Relaxed surfaces of Ag6SiSO8 (I41/amd)

Miller indices refer to the conventional cell with roughly a = 7.1 Å, c = 17.7 Å. A slab's termination, or an adsorbate's site, needn't be the most stable one. Unless it was free, the lattice is the bulk crystal's, which may come from another functional.

A (101) slab (24 Ag, 32 O, 4 S and 4 Si atoms), relaxed in r2SCAN:
64
Lattice="6.9337 0 0 -3.4669 9.6704 0 0 0 27.3811" pbc="T T F"
O 5.1 1.972 6.995
O 3.79 0.03 7.555
O 2.786 9.583 7.586
S 5.053 0.742 7.852
Ag -0.5 3.295 7.898
Ag 1.55 1.027 8.235
O 1.743 6.511 8.752
Ag 0.011 7.705 9.094
Ag 3.446 7.706 9.114
O 5.068 1.143 9.301
O 3.096 4.268 9.36
O 0.356 4.364 9.433
Si 1.779 5.163 9.681
O -1.75 8.843 9.674
Ag -1.834 5.313 9.806
Ag 3.138 2.391 10.378
Ag 0.278 2.373 10.511
Ag 1.7 9.091 11.097
O 1.746 5.538 11.292
Si -1.744 9.297 11.265
O 3.054 0.545 11.54
O 5.204 3.346 11.476
O 0.35 0.467 11.584
Ag -0.002 6.702 11.804
Ag 3.48 6.722 11.84
O -1.706 7.976 12.234
Ag 1.752 3.597 12.743
S 5.217 3.791 12.894
O -0.506 4.61 13.145
O 4.003 4.601 13.161
O 1.706 9.281 13.596
Ag 0.299 1.076 13.713
Ag 3.168 1.137 13.668
O 5.228 2.602 13.785
O 0.506 7.274 14.236
O 2.931 7.282 14.22
S 1.716 8.092 14.487
Ag -1.752 8.287 14.638
O 1.706 3.908 15.147
Ag 3.454 5.161 15.541
Ag 0.002 5.181 15.577
O 0.413 1.668 15.841
O 3.117 1.746 15.797
O 1.729 8.538 15.905
Si 1.744 2.586 16.116
O -1.746 6.345 16.089
Ag 5.233 2.793 16.284
Ag -0.278 9.51 16.87
Ag -3.138 9.492 17.003
Ag 1.834 6.57 17.575
O 1.75 3.041 17.707
Si -1.779 6.721 17.7
O -0.356 7.519 17.948
O 3.838 7.616 18.021
O 5.332 1.07 18.08
Ag -0.011 4.179 18.287
Ag 3.488 4.178 18.267
O -1.743 5.373 18.629
Ag 1.917 1.186 19.146
S 5.348 1.471 19.529
Ag 0.5 8.589 19.483
O -0.323 2.183 19.826
O 4.148 2.3 19.795
O 5.301 0.241 20.386

A (101) slab (24 Ag, 32 O, 4 S and 4 Si atoms), relaxed in r2SCAN with the first 27 atoms held:
64
Lattice="6.9337 0 0 -3.4669 9.6704 0 0 0 28.1018" pbc="T T F"
O -0.519 4.633 11.677
O 3.986 4.633 11.677
Ag 0.3 1.107 12.18
Ag 3.167 1.107 12.18
O 5.2 2.601 12.198
O 1.733 9.282 12.162
O 0.519 7.25 12.682
O 2.947 7.25 12.682
S 1.733 8.049 12.989
Ag -1.733 8.31 13.089
O 1.733 3.944 13.673
Ag 0 5.213 14.078
Ag 3.467 5.213 14.078
O 0.376 1.727 14.275
O 3.09 1.727 14.275
O 1.733 8.412 14.429
Si 1.733 2.592 14.607
O -1.733 6.427 14.626
Ag 5.2 2.853 14.708
Ag -3.167 9.534 15.416
Ag -0.3 9.534 15.416
Ag 1.733 6.544 16.125
O 1.733 2.971 16.206
Si -1.733 6.806 16.225
O 5.2 0.986 16.404
O -0.376 7.671 16.558
O 3.843 7.671 16.558
O 1.733 6.621 7.288
Ag -0.001 7.741 7.678
Ag 3.468 7.741 7.678
O 0.359 4.39 7.887
O 3.108 4.39 7.887
Ag -1.733 5.192 8.115
O -1.733 8.883 8.103
Si 1.733 5.216 8.186
Ag 0.339 2.528 8.971
Ag 3.128 2.528 8.971
Ag 1.733 9.089 9.705
Si -1.733 9.377 9.677
O 1.733 5.616 9.801
O 5.2 3.442 9.944
O 0.368 0.588 9.971
O 3.099 0.588 9.971
Ag -0.047 6.732 10.324
Ag 3.514 6.732 10.324
O -1.733 8.082 10.693
Ag 1.733 3.675 11.274
S 5.2 3.832 11.372
Ag 0.052 4.217 16.835
Ag 3.415 4.217 16.835
O -1.733 5.433 17.114
Ag 1.733 1.14 17.668
S 5.2 1.377 17.853
O -0.505 2.148 18.153
O 3.972 2.148 18.153
O 1.733 6.962 18.551
Ag -0.157 8.476 18.586
Ag 3.624 8.476 18.586
O 5.2 0.151 18.715
O 0.521 4.997 19.286
O 2.946 4.997 19.286
Ag -1.733 5.331 19.508
S 1.733 5.835 19.577
O 1.733 6.387 20.906

A (112) slab (36 Ag, 48 O, 6 S and 6 Si atoms), relaxed in r2SCAN:
96
Lattice="9.8058 0 0 0 10.2731 0 0 0 27.0582" pbc="T T F"
Ag 8.506 0.316 7.667
Ag 6.203 5.452 7.667
O 4.552 3.751 7.907
O 0.351 8.887 7.907
O 7.66 3.742 7.968
O 7.049 8.878 7.968
Ag 0.923 1.875 8.435
Ag 6.425 2.105 8.374
Ag 3.98 7.011 8.435
Ag 8.283 7.242 8.374
O 2.169 0.052 8.614
O 2.733 5.189 8.614
O 5.306 0.42 8.876
O 9.402 5.556 8.876
S 3.642 4.085 9.03
S 1.261 9.221 9.03
Si 8.525 4.232 9.262
Si 6.183 9.369 9.262
O 2.82 2.907 9.398
O 2.083 8.044 9.398
O 9.538 3.052 9.782
O 5.171 8.189 9.782
O 4.432 4.493 10.228
O 0.47 9.629 10.228
Ag 8.373 1.22 10.297
Ag 6.336 6.356 10.297
Ag 3.891 0.92 10.443
Ag 1.012 6.057 10.443
O 7.532 4.549 10.551
O 7.176 9.685 10.551
Ag 6.069 2.812 11.242
Ag 8.639 7.948 11.242
Ag 1.273 3.312 11.534
Ag 3.63 8.449 11.534
O 2.723 1.505 12.227
O 2.18 6.641 12.227
Ag 8.777 5.13 12.261
Ag 5.931 10.267 12.261
O 9.499 1.494 12.384
O 5.21 6.63 12.384
Ag 3.446 4.894 12.583
Ag 1.457 10.03 12.583
O 4.623 3.133 13.132
O 0.28 8.27 13.132
O 7.768 3.009 13.167
O 6.94 8.146 13.167
Si 3.668 1.855 13.529
S 8.622 1.855 13.529
Si 1.234 6.991 13.529
S 6.086 6.991 13.529
O 4.623 0.576 13.926
O 7.768 0.701 13.891
O 0.28 5.713 13.926
O 6.94 5.837 13.891
Ag 1.457 3.953 14.475
Ag 3.446 9.089 14.475
O 9.499 2.216 14.674
O 5.21 7.353 14.674
O 2.723 2.205 14.831
Ag 5.931 3.716 14.798
O 2.18 7.342 14.831
Ag 8.777 8.853 14.798
Ag 1.273 0.397 15.524
Ag 3.63 5.534 15.524
Ag 6.069 0.898 15.816
Ag 8.639 6.035 15.816
O 7.176 4.297 16.507
O 7.532 9.434 16.507
Ag 3.891 2.79 16.615
Ag 1.012 7.926 16.615
Ag 8.373 2.49 16.761
O 0.47 4.354 16.83
Ag 6.336 7.627 16.761
O 4.432 9.49 16.83
O 9.538 0.658 17.276
O 5.171 5.794 17.276
O 2.82 0.803 17.66
O 2.083 5.939 17.66
Si 6.183 4.614 17.796
Si 8.525 9.751 17.796
S 1.261 4.762 18.028
S 3.642 9.898 18.028
O 5.306 3.29 18.182
O 9.402 8.427 18.182
O 2.169 3.658 18.444
O 2.733 8.794 18.444
Ag 0.923 1.835 18.624
Ag 3.98 6.972 18.624
Ag 6.425 1.605 18.685
Ag 8.283 6.741 18.685
O 7.049 5.105 19.09
O 7.66 10.241 19.09
O 0.351 5.095 19.151
O 4.552 10.232 19.151
Ag 8.506 3.394 19.391
Ag 6.203 8.531 19.391

A (213) slab (48 Ag, 64 O, 8 S and 8 Si atoms), relaxed in r2SCAN with the first 50 atoms held:
128
Lattice="10.2731 0 0 2.3399 15.3267 0 0 0 26.8612" pbc="T T F"
Ag 2.11 1.759 11.295
Ag 3.28 9.422 11.295
Ag 5.119 7.06 11.392
O 3.853 3.568 11.541
Si 6.535 14.686 11.52
Ag 7.449 4.216 11.626
O 5.262 13.653 11.635
O 10.604 2.746 12.094
Ag 8.417 12.182 12.103
Si 9.331 1.712 12.209
O 12.013 12.831 12.188
Ag 10.747 9.338 12.337
Ag 2.313 6.976 12.434
Ag 3.483 14.639 12.434
O 8.99 7.568 12.713
O 5.356 4.986 12.807
O 8.059 2.52 12.863
S 4.195 4.065 12.898
Ag 6.279 1.258 13.004
O 10.493 5.691 13.014
Ag 5.611 11.691 13.026
O 6.892 15.246 13.023
O 9.688 0.43 13.173
O 3.838 10.052 13.312
O 3.034 4.791 13.472
Ag 7.247 9.224 13.481
O 8.975 10.563 13.462
Ag 10.255 14.118 13.459
S 9.331 6.417 13.587
O 5.467 7.962 13.622
O 8.17 5.496 13.678
O 4.537 2.914 13.772
Ag 2.779 1.144 14.148
Ag 0.94 3.506 14.051
Ag 2.11 11.169 14.051
Si 4.195 8.77 14.276
O 3.853 12.978 14.298
O 2.922 7.736 14.391
Ag 7.449 13.627 14.382
Ag 6.077 6.266 14.859
O 9.673 6.914 14.944
O 10.604 12.156 14.851
Si 9.331 11.123 14.966
Ag 8.407 3.422 15.094
Ag 10.246 1.06 15.191
Ag 11.416 8.723 15.191
O 6.65 1.652 15.469
O 8.059 11.931 15.62
O 5.356 14.396 15.564
S 4.195 13.475 15.655
O 10.784 3.761 6.978
O 2.154 1.979 7.145
S 1.052 2.728 7.838
O 6.102 6.471 7.865
Ag 7.835 7.908 7.944
Ag 9.614 5.666 8.015
O 11.206 6.967 8.037
O 10.263 1.728 8.209
O 7.868 4.478 8.189
Ag 4.458 7.508 8.624
O 6.101 9.453 8.633
Ag 3.099 0.912 8.681
Si 6.528 5.206 8.803
O 5.33 4.114 8.977
O 1.597 3.31 9.122
Ag 8.393 2.767 9.334
O 2.77 8.45 9.402
Si 1.472 7.444 9.471
Ag 9.392 9.804 9.486
Ag 3.538 5.077 9.605
Ag 2.784 15.305 9.65
O 7.584 10.969 9.812
Ag 4.352 12.885 9.773
O 11.451 13.603 9.945
S 6.432 10.027 9.96
O 2.515 11.6 10.225
Ag 5.659 2.302 10.266
O 6.897 5.825 10.314
O 10.575 8.241 10.325
O 1.878 6.153 10.444
Ag 8.718 7.009 10.4
O 5.281 10.793 10.502
O 3.909 0.667 10.575
Ag 10.361 4.609 10.63
O 8.904 1.158 10.72
Ag 9.561 15.123 10.736
O 10.453 11.566 10.834
S 11.678 12.401 10.793
O 6.781 8.942 10.92
O 7.835 13.902 10.91
Ag 6.287 10.684 15.75
Ag 3.156 5.893 15.823
O 4.582 9.33 15.779
O 9.639 9.823 15.92
O 10.528 15.13 15.888
O 1.344 4.367 16.028
Ag 4.813 3.55 16.069
O 2.947 2.325 16.22
O 6.656 4.685 16.243
O 3.044 14.227 16.212
Ag 7.97 8.299 16.308
S 7.063 0.587 16.431
O 4.529 12.332 16.539
O 8.25 14.936 16.639
Ag 9.898 5.486 16.76
Ag 2.837 10.536 16.835
Ag 11.594 12.911 16.86
Ag 4.1 0.757 17.03
Si 1.724 3.089 17.008
O 0.451 2.067 17.11
O 1.53 7.234 17.151
Ag 5.062 7.723 17.159
O 8.157 6.462 17.562
Ag 9.012 12.823 17.555
Si 6.989 5.346 17.744
O 7.391 1.164 17.75
Ag 9.076 3.057 17.957
Ag 10.545 10.593 18.007
O 5.624 6.047 18.347
O 3.041 8.7 18.368
Ag 5.701 2.691 18.53
O 2.212 3.609 18.476
Ag 3.873 4.896 18.469
S 1.841 7.824 18.499
O 7.443 4.119 18.734
O 10.955 8.601 18.976
Ag 10.836 4.981 19.273
O 2.133 6.709 19.439
